Relaxed structures: Ge3As2Sb

Biaxial strain was applied to Ge3As2Sb in the (001) plane. Positive strain is tensile. Indices refer to the conventional cell of the ordered crystal (C2/m). The atoms and the rest of the lattice relaxed, so that the only stress is the imposed one.

Ge3As2Sb (C2/m), relaxed in rev-vdW-DF2 (VASP):
{"group": "C2/m", "cell": {"a": 15.71, "b": 3.978, "c": 9.717, "beta": 98.64}, "sites": [["As", "4i", 0.0321, 0, 0.33], ["As", "4i", 0.1598, 0.5, 0.0399], ["Ge", "4i", 0.0681, 0, 0.0859], ["Ge", "4i", 0.1237, 0.5, 0.4199], ["Ge", "4i", 0.2419, 0.5, 0.2792], ["Sb", "4i", 0.1447, 0.5, 0.7016]]}

Ge3As2Sb (C2/m), relaxed in optPBE-vdW (VASP):
{"group": "C2/m", "cell": {"a": 16.351, "b": 3.995, "c": 9.942, "beta": 101.15}, "sites": [["As", "4i", 0.0348, 0, 0.3257], ["As", "4i", 0.1554, 0.5, 0.0421], ["Ge", "4i", 0.0674, 0, 0.0867], ["Ge", "4i", 0.1257, 0.5, 0.4166], ["Ge", "4i", 0.2389, 0.5, 0.2806], ["Sb", "4i", 0.1504, 0.5, 0.6957]]}

Ge3As2Sb (C2/m), relaxed in PBEsol+D3 (SIESTA) (doubtful: it relaxed to a cell whose proportions differ from the given one's by over 8%):
{"group": "C2/m", "cell": {"a": 15.209, "b": 3.976, "c": 9.549, "beta": 96.57}, "sites": [["As", "4i", 0.0297, 0, 0.3328], ["As", "4i", 0.1636, 0.5, 0.0372], ["Ge", "4i", 0.069, 0, 0.0845], ["Ge", "4i", 0.122, 0.5, 0.4229], ["Ge", "4i", 0.2447, 0.5, 0.278], ["Sb", "4i", 0.1397, 0.5, 0.7065]]}

Ge3As2Sb (C2/m), -1.5% biaxial strain in the (001) plane, relaxed in HSE06+D3 (VASP):
{"group": "C2/m", "cell": {"a": 16.06, "b": 3.829, "c": 9.794, "beta": 101.47}, "sites": [["As", "4i", 0.0336, 0, 0.3256], ["As", "4i", 0.1552, 0.5, 0.046], ["Ge", "4i", 0.0666, 0, 0.0887], ["Ge", "4i", 0.1251, 0.5, 0.4168], ["Ge", "4i", 0.238, 0.5, 0.2834], ["Sb", "4i", 0.1503, 0.5, 0.6931]]}

Ge3As2Sb (C2/m), -1.5% biaxial strain in the (001) plane, relaxed in rev-vdW-DF2 (VASP):
{"group": "C2/m", "cell": {"a": 15.475, "b": 3.918, "c": 9.701, "beta": 97.43}, "sites": [["As", "4i", 0.0301, 0, 0.3324], ["As", "4i", 0.1617, 0.5, 0.0407], ["Ge", "4i", 0.0675, 0, 0.0868], ["Ge", "4i", 0.1228, 0.5, 0.4228], ["Ge", "4i", 0.242, 0.5, 0.2791], ["Sb", "4i", 0.1425, 0.5, 0.7042]]}

Ge3As2Sb (C2/m), -1.5% biaxial strain in the (001) plane, relaxed in r2SCAN+D3(BJ) (VASP):
{"group": "C2/m", "cell": {"a": 15.717, "b": 3.849, "c": 9.685, "beta": 99.46}, "sites": [["As", "4i", 0.0327, 0, 0.3293], ["As", "4i", 0.1577, 0.5, 0.0436], ["Ge", "4i", 0.0667, 0, 0.0877], ["Ge", "4i", 0.1245, 0.5, 0.4195], ["Ge", "4i", 0.2398, 0.5, 0.2808], ["Sb", "4i", 0.1468, 0.5, 0.6985]]}

Ge3As2Sb (C2/m), -1.5% biaxial strain in the (001) plane, relaxed in optPBE-vdW (VASP):
{"group": "C2/m", "cell": {"a": 16.106, "b": 3.935, "c": 9.917, "beta": 99.96}, "sites": [["As", "4i", 0.0324, 0, 0.3274], ["As", "4i", 0.1575, 0.5, 0.0429], ["Ge", "4i", 0.067, 0, 0.0873], ["Ge", "4i", 0.1243, 0.5, 0.4188], ["Ge", "4i", 0.2392, 0.5, 0.281], ["Sb", "4i", 0.1481, 0.5, 0.6977]]}

Ge3As2Sb (C2/m), -1.5% biaxial strain in the (001) plane, relaxed in PBEsol+D3 (SIESTA) (doubtful: it relaxed to a cell whose proportions differ from the given one's by over 8%):
{"group": "C2/m", "cell": {"a": 14.983, "b": 3.917, "c": 9.557, "beta": 95.71}, "sites": [["As", "4i", 0.0287, 0, 0.3348], ["As", "4i", 0.165, 0.5, 0.0378], ["Ge", "4i", 0.0683, 0, 0.0857], ["Ge", "4i", 0.1221, 0.5, 0.4258], ["Ge", "4i", 0.2447, 0.5, 0.2774], ["Sb", "4i", 0.1378, 0.5, 0.7087]]}

Ge3As2Sb (C2/m), +1.5% biaxial strain in the (001) plane, relaxed in HSE06+D3 (VASP):
{"group": "C2/m", "cell": {"a": 16.572, "b": 3.945, "c": 9.896, "beta": 104.18}, "sites": [["As", "4i", 0.039, 0, 0.3217], ["As", "4i", 0.1505, 0.5, 0.045], ["Ge", "4i", 0.0674, 0, 0.0877], ["Ge", "4i", 0.1283, 0.5, 0.4129], ["Ge", "4i", 0.2366, 0.5, 0.2831], ["Sb", "4i", 0.1558, 0.5, 0.6888]]}

Ge3As2Sb (C2/m), +1.5% biaxial strain in the (001) plane, relaxed in rev-vdW-DF2 (VASP):
{"group": "C2/m", "cell": {"a": 15.945, "b": 4.037, "c": 9.736, "beta": 99.84}, "sites": [["As", "4i", 0.0345, 0, 0.3281], ["As", "4i", 0.1577, 0.5, 0.039], ["Ge", "4i", 0.0686, 0, 0.0852], ["Ge", "4i", 0.1252, 0.5, 0.4177], ["Ge", "4i", 0.2416, 0.5, 0.2788], ["Sb", "4i", 0.1469, 0.5, 0.6999]]}

Ge3As2Sb (C2/m), +1.5% biaxial strain in the (001) plane, relaxed in r2SCAN+D3(BJ) (VASP):
{"group": "C2/m", "cell": {"a": 16.207, "b": 3.966, "c": 9.766, "beta": 102.24}, "sites": [["As", "4i", 0.0377, 0, 0.3245], ["As", "4i", 0.1535, 0.5, 0.0423], ["Ge", "4i", 0.0678, 0, 0.0863], ["Ge", "4i", 0.1273, 0.5, 0.4147], ["Ge", "4i", 0.2388, 0.5, 0.2808], ["Sb", "4i", 0.152, 0.5, 0.6934]]}

Ge3As2Sb (C2/m), +1.5% biaxial strain in the (001) plane, relaxed in optPBE-vdW (VASP):
{"group": "C2/m", "cell": {"a": 16.607, "b": 4.055, "c": 9.969, "beta": 102.33}, "sites": [["As", "4i", 0.0375, 0, 0.3244], ["As", "4i", 0.1531, 0.5, 0.0411], ["Ge", "4i", 0.0678, 0, 0.0862], ["Ge", "4i", 0.1273, 0.5, 0.4147], ["Ge", "4i", 0.2383, 0.5, 0.2798], ["Sb", "4i", 0.153, 0.5, 0.6941]]}

Ge3As2Sb (C2/m), +1.5% biaxial strain in the (001) plane, relaxed in PBEsol+D3 (SIESTA) (doubtful: it relaxed to a cell whose proportions differ from the given one's by over 8%):
{"group": "C2/m", "cell": {"a": 15.431, "b": 4.036, "c": 9.547, "beta": 97.49}, "sites": [["As", "4i", 0.0315, 0, 0.3316], ["As", "4i", 0.1618, 0.5, 0.0365], ["Ge", "4i", 0.0695, 0, 0.0838], ["Ge", "4i", 0.1227, 0.5, 0.4207], ["Ge", "4i", 0.2447, 0.5, 0.278], ["Sb", "4i", 0.1417, 0.5, 0.7051]]}

Ge3As2Sb (C2/m), +3% biaxial strain in the (001) plane, relaxed in HSE06+D3 (VASP):
{"group": "C2/m", "cell": {"a": 16.829, "b": 4.004, "c": 9.945, "beta": 105.39}, "sites": [["As", "4i", 0.0417, 0, 0.3207], ["As", "4i", 0.1479, 0.5, 0.0446], ["Ge", "4i", 0.0675, 0, 0.0876], ["Ge", "4i", 0.1298, 0.5, 0.4117], ["Ge", "4i", 0.2356, 0.5, 0.2828], ["Sb", "4i", 0.1589, 0.5, 0.6875]]}

Ge3As2Sb (C2/m), +3% biaxial strain in the (001) plane, relaxed in rev-vdW-DF2 (VASP):
{"group": "C2/m", "cell": {"a": 16.18, "b": 4.097, "c": 9.753, "beta": 100.99}, "sites": [["As", "4i", 0.0375, 0, 0.3269], ["As", "4i", 0.1555, 0.5, 0.0378], ["Ge", "4i", 0.0691, 0, 0.0845], ["Ge", "4i", 0.1271, 0.5, 0.416], ["Ge", "4i", 0.2414, 0.5, 0.2779], ["Sb", "4i", 0.1492, 0.5, 0.6985]]}

Ge3As2Sb (C2/m), +3% biaxial strain in the (001) plane, relaxed in r2SCAN+D3(BJ) (VASP):
{"group": "C2/m", "cell": {"a": 16.454, "b": 4.025, "c": 9.813, "beta": 103.58}, "sites": [["As", "4i", 0.0406, 0, 0.323], ["As", "4i", 0.1511, 0.5, 0.0415], ["Ge", "4i", 0.0682, 0, 0.0859], ["Ge", "4i", 0.1292, 0.5, 0.4129], ["Ge", "4i", 0.2382, 0.5, 0.2801], ["Sb", "4i", 0.1546, 0.5, 0.6913]]}

Ge3As2Sb (C2/m), +3% biaxial strain in the (001) plane, relaxed in optPBE-vdW (VASP):
{"group": "C2/m", "cell": {"a": 16.858, "b": 4.114, "c": 9.996, "beta": 103.42}, "sites": [["As", "4i", 0.0402, 0, 0.3234], ["As", "4i", 0.1508, 0.5, 0.0402], ["Ge", "4i", 0.0681, 0, 0.0857], ["Ge", "4i", 0.1289, 0.5, 0.4135], ["Ge", "4i", 0.2376, 0.5, 0.2792], ["Sb", "4i", 0.1558, 0.5, 0.6932]]}

Ge3As2Sb (C2/m), +3% biaxial strain in the (001) plane, relaxed in PBEsol+D3 (SIESTA) (doubtful: it relaxed to a cell whose proportions differ from the given one's by over 8%):
{"group": "C2/m", "cell": {"a": 15.654, "b": 4.096, "c": 9.553, "beta": 98.48}, "sites": [["As", "4i", 0.0339, 0, 0.3309], ["As", "4i", 0.1596, 0.5, 0.036], ["Ge", "4i", 0.0698, 0, 0.0835], ["Ge", "4i", 0.1241, 0.5, 0.4191], ["Ge", "4i", 0.2445, 0.5, 0.2777], ["Sb", "4i", 0.144, 0.5, 0.7042]]}

Ge3As2Sb (C2/m), +3% biaxial strain in the (001) plane, other dimensions held, relaxed in HSE06+D3 (VASP):
{"group": "C2/m", "cell": {"a": 16.806, "b": 4.004, "c": 9.865, "beta": 103.2}, "sites": [["As", "4i", 0.0412, 0, 0.3262], ["As", "4i", 0.1486, 0.5, 0.0442], ["Ge", "4i", 0.0667, 0, 0.0881], ["Ge", "4i", 0.1289, 0.5, 0.414], ["Ge", "4i", 0.2351, 0.5, 0.2802], ["Sb", "4i", 0.1594, 0.5, 0.6916]]}

Ge3As2Sb (C2/m), +3% biaxial strain in the (001) plane, other dimensions held, relaxed in rev-vdW-DF2 (VASP):
{"group": "C2/m", "cell": {"a": 16.181, "b": 4.097, "c": 9.723, "beta": 98.9}, "sites": [["As", "4i", 0.0364, 0, 0.331], ["As", "4i", 0.1564, 0.5, 0.0381], ["Ge", "4i", 0.0683, 0, 0.085], ["Ge", "4i", 0.1256, 0.5, 0.4178], ["Ge", "4i", 0.2407, 0.5, 0.2761], ["Sb", "4i", 0.1498, 0.5, 0.7016]]}

Ge3As2Sb (C2/m), +3% biaxial strain in the (001) plane, other dimensions held, relaxed in r2SCAN+D3(BJ) (VASP):
{"group": "C2/m", "cell": {"a": 16.44, "b": 4.025, "c": 9.734, "beta": 101.14}, "sites": [["As", "4i", 0.0398, 0, 0.3285], ["As", "4i", 0.1521, 0.5, 0.0411], ["Ge", "4i", 0.0674, 0, 0.0862], ["Ge", "4i", 0.1279, 0.5, 0.4152], ["Ge", "4i", 0.2377, 0.5, 0.2777], ["Sb", "4i", 0.155, 0.5, 0.6958]]}

Ge3As2Sb (C2/m), +3% biaxial strain in the (001) plane, other dimensions held, relaxed in optPBE-vdW (VASP):
{"group": "C2/m", "cell": {"a": 16.847, "b": 4.114, "c": 9.951, "beta": 101.44}, "sites": [["As", "4i", 0.0397, 0, 0.3277], ["As", "4i", 0.1517, 0.5, 0.0401], ["Ge", "4i", 0.0674, 0, 0.086], ["Ge", "4i", 0.128, 0.5, 0.4153], ["Ge", "4i", 0.2372, 0.5, 0.277], ["Sb", "4i", 0.1561, 0.5, 0.6964]]}

Ge3As2Sb (C2/m), +3% biaxial strain in the (001) plane, other dimensions held, relaxed in PBEsol+D3 (SIESTA) (doubtful: it relaxed to a cell whose proportions differ from the given one's by over 8%):
{"group": "C2/m", "cell": {"a": 15.664, "b": 4.096, "c": 9.554, "beta": 96.81}, "sites": [["As", "4i", 0.0329, 0, 0.3337], ["As", "4i", 0.1602, 0.5, 0.0363], ["Ge", "4i", 0.069, 0, 0.0838], ["Ge", "4i", 0.1226, 0.5, 0.4202], ["Ge", "4i", 0.2437, 0.5, 0.2762], ["Sb", "4i", 0.1445, 0.5, 0.706]]}
